Relaxed crystal structures

Hf2SnO6 (P-3m1), relaxed in r2SCAN+rVV10:
{"group": "P-3m1", "cell": {"a": 3.32, "c": 11.49}, "sites": [["Hf", "2d", "1/3", "2/3", 0.3622], ["Sn", "1a", 0, 0, 0], ["O", "2c", 0, 0, 0.2825], ["O", "2d", "1/3", "2/3", 0.564], ["O", "2d", "1/3", "2/3", 0.9199]]}

Hf2SnO6 (Pbcn), relaxed in r2SCAN+rVV10:
{"group": "Pbcn", "cell": {"a": 14.55, "b": 5.713, "c": 5.215}, "sites": [["Sn", "4c", 0, 0.1687, 0.25], ["Hf", "8d", 0.1659, 0.3228, 0.7391], ["O", "8d", 0.0901, 0.3931, 0.4121], ["O", "8d", 0.076, 0.1047, 0.9224], ["O", "8d", 0.2587, 0.1062, 0.5675]]}

Hf2SnO6 (P21/c), relaxed in r2SCAN+rVV10:
{"group": "P2_1/c", "cell": {"a": 15.413, "b": 5.038, "c": 5.41, "beta": 96.62}, "sites": [["Hf", "4e", 0.0903, 0.0367, 0.1972], ["Sn", "4e", 0.4186, 0.0185, 0.1653], ["Hf", "4e", 0.7591, 0.0315, 0.2384], ["O", "4e", 0.0192, 0.3043, 0.3665], ["O", "4e", 0.3535, 0.2938, 0.3486], ["O", "4e", 0.6916, 0.3022, 0.4082], ["O", "4e", 0.1489, 0.7506, 0.4463], ["O", "4e", 0.4759, 0.7394, 0.4098], ["O", "4e", 0.8184, 0.7544, 0.4924]]}

Hf2SnO6 (P42/mnm), relaxed in r2SCAN+rVV10:
{"group": "P4_2/mnm", "cell": {"a": 4.803, "c": 9.636}, "sites": [["Sn", "2a", 0, 0, 0], ["Hf", "4e", 0, 0, 0.3337], ["O", "4f", 0.3035, 0.3035, 0], ["O", "8j", 0.3056, 0.3056, 0.3348]]}

Hf2SnO6 (P21/c), relaxed in r2SCAN+rVV10:
{"group": "P2_1/c", "cell": {"a": 30.818, "b": 5.034, "c": 5.413, "beta": 96.57}, "sites": [["Hf", "4e", 0.0454, 0.0406, 0.1935], ["Hf", "4e", 0.2105, 0.0371, 0.1425], ["Sn", "4e", 0.3746, 0.0138, 0.1127], ["Sn", "4e", 0.5426, 0.0068, 0.2051], ["Hf", "4e", 0.7141, 0.0301, 0.2925], ["Hf", "4e", 0.88, 0.0399, 0.2481], ["O", "4e", 0.0096, 0.3076, 0.3627], ["O", "4e", 0.0743, 0.7539, 0.4483], ["O", "4e", 0.1749, 0.3061, 0.3107], ["O", "4e", 0.2398, 0.7501, 0.3903], ["O", "4e", 0.3422, 0.2895, 0.2992], ["O", "4e", 0.4033, 0.7309, 0.352], ["O", "4e", 0.5125, 0.2804, 0.4], ["O", "4e", 0.5719, 0.7359, 0.4493], ["O", "4e", 0.6805, 0.2994, 0.4647], ["O", "4e", 0.7439, 0.7545, 0.5466], ["O", "4e", 0.8443, 0.3046, 0.4196], ["O", "4e", 0.909, 0.7536, 0.503]]}

Hf2SnO6 (P21/c), relaxed in r2SCAN+rVV10:
{"group": "P2_1/c", "cell": {"a": 31.519, "b": 5.076, "c": 5.384, "beta": 102.77}, "sites": [["Hf", "4e", 0.0452, 0.041, 0.2224], ["Hf", "4e", 0.2094, 0.038, 0.2753], ["Hf", "4e", 0.7165, 0.0329, 0.11], ["Hf", "4e", 0.8809, 0.0404, 0.171], ["Sn", "4e", 0.5428, 0.0043, 0.2197], ["Sn", "4e", 0.6275, 0.9893, 0.6646], ["O", "4e", 0.0101, 0.3151, 0.3629], ["O", "4e", 0.0737, 0.7551, 0.4977], ["O", "4e", 0.1746, 0.3152, 0.4149], ["O", "4e", 0.2375, 0.7512, 0.5459], ["O", "4e", 0.3434, 0.3237, 0.4912], ["O", "4e", 0.5173, 0.3215, 0.3766], ["O", "4e", 0.5678, 0.6859, 0.0582], ["O", "4e", 0.6029, 0.3191, 0.823], ["O", "4e", 0.6857, 0.33, 0.2387], ["O", "4e", 0.745, 0.7591, 0.3892], ["O", "4e", 0.846, 0.3151, 0.3116], ["O", "4e", 0.9094, 0.755, 0.4466]]}

Hf2SnO6 (P21/c), relaxed in r2SCAN+rVV10:
{"group": "P2_1/c", "cell": {"a": 8.047, "b": 4.863, "c": 5.702, "beta": 102.74}, "sites": [["Sn", "2a", 0, 0, 0], ["Hf", "4e", 0.3355, 0.001, 0.7652], ["O", "4e", 0.2228, 0.288, 0.5274], ["O", "4e", 0.1124, 0.7207, 0.2628], ["O", "4e", 0.4519, 0.7331, 0.5824]]}

Hf2SnO6 (P21/c), relaxed in r2SCAN+rVV10:
{"group": "P2_1/c", "cell": {"a": 31.199, "b": 5.027, "c": 5.419, "beta": 99.24}, "sites": [["Hf", "4e", 0.0371, 0.9599, 0.7891], ["Hf", "4e", 0.1272, 0.0387, 0.2023], ["Hf", "4e", 0.202, 0.9651, 0.7828], ["Hf", "4e", 0.2906, 0.0247, 0.2117], ["Sn", "4e", 0.3709, -0.0072, 0.866], ["Sn", "4e", 0.4571, 0.0002, 0.6225], ["O", "4e", 0.0083, 0.2465, 0.5269], ["O", "4e", 0.0727, 0.6954, 0.6272], ["O", "4e", 0.0916, 0.3055, 0.3625], ["O", "4e", 0.1563, 0.7521, 0.4612], ["O", "4e", 0.1725, 0.2474, 0.5217], ["O", "4e", 0.2373, 0.7079, 0.6107], ["O", "4e", 0.2559, 0.2901, 0.3792], ["O", "4e", 0.3171, 0.7088, 0.4224], ["O", "4e", 0.3403, 0.2365, 0.5806], ["O", "4e", 0.4007, 0.7136, 0.114], ["O", "4e", 0.4286, 0.2967, 0.3842], ["O", "4e", 0.4846, 0.6975, 0.8553]]}

Hf2SnO6 (P21/c), relaxed in r2SCAN+rVV10:
{"group": "P2_1/c", "cell": {"a": 5.126, "b": 5.043, "c": 16.263, "beta": 96.59}, "sites": [["Hf", "4e", 0.2626, 0.0342, 0.071], ["Hf", "4e", 0.2804, 0.0373, 0.406], ["Sn", "4e", 0.2538, 0.0114, 0.7296], ["O", "4e", 0.0438, 0.2995, 0.1261], ["O", "4e", 0.061, 0.2984, 0.4607], ["O", "4e", 0.0843, 0.2888, 0.7947], ["O", "4e", 0.4181, 0.7266, 0.1443], ["O", "4e", 0.4544, 0.7492, 0.4848], ["O", "4e", 0.4621, 0.7676, 0.8161]]}

Hf2SnO6 (Pbcn), relaxed in r2SCAN+rVV10:
{"group": "Pbcn", "cell": {"a": 4.86, "b": 17.15, "c": 5.203}, "sites": [["Hf", "4c", 0, 0.059, 0.25], ["Sn", "4c", 0, 0.3917, 0.25], ["Hf", "4c", 0, 0.7267, 0.25], ["O", "8d", 0.273, 0.1316, 0.4255], ["O", "8d", 0.2721, 0.4645, 0.4211], ["O", "8d", 0.2738, 0.7989, 0.4237]]}

Hf2SnO6 (Pca21), relaxed in r2SCAN+rVV10:
{"group": "Pca2_1", "cell": {"a": 5.716, "b": 29.059, "c": 5.213}, "sites": [["Hf", "4a", 0.4294, 0.0421, 0.2497], ["Hf", "4a", 0.9294, 0.1264, 0.2498], ["Hf", "4a", 0.4291, 0.2106, 0.25], ["Hf", "4a", 0.9273, 0.2948, 0.2486], ["Sn", "4a", 0.4177, 0.3779, 0.2604], ["Sn", "4a", 0.9166, 0.4593, 0.2593], ["O", "4a", 0.6446, 0.996, 0.4231], ["O", "4a", 0.6447, 0.0882, 0.0763], ["O", "4a", 0.1446, 0.0802, 0.0764], ["O", "4a", 0.1449, 0.1724, 0.4237], ["O", "4a", 0.6446, 0.1645, 0.423], ["O", "4a", 0.6453, 0.2567, 0.0752], ["O", "4a", 0.1435, 0.2484, 0.0781], ["O", "4a", 0.1454, 0.3399, 0.433], ["O", "4a", 0.642, 0.3324, 0.4199], ["O", "4a", 0.6449, 0.4214, 0.0863], ["O", "4a", 0.1437, 0.4154, 0.0891], ["O", "4a", 0.1434, 0.5033, 0.4305]]}

Hf2SnO6 (P21/c), relaxed in r2SCAN+rVV10:
{"group": "P2_1/c", "cell": {"a": 5.124, "b": 15.151, "c": 5.396, "beta": 96.57}, "sites": [["Sn", "4e", 0.2621, 0.0072, 0.1942], ["Hf", "4e", 0.2919, 0.3437, 0.2168], ["Hf", "4e", 0.2472, 0.677, 0.2002], ["O", "4e", 0.0881, 0.1008, 0.3816], ["O", "4e", 0.0697, 0.432, 0.3788], ["O", "4e", 0.0334, 0.7656, 0.3728], ["O", "4e", 0.4775, 0.2516, 0.4733], ["O", "4e", 0.4415, 0.5823, 0.4447], ["O", "4e", 0.4183, 0.9155, 0.4383]]}
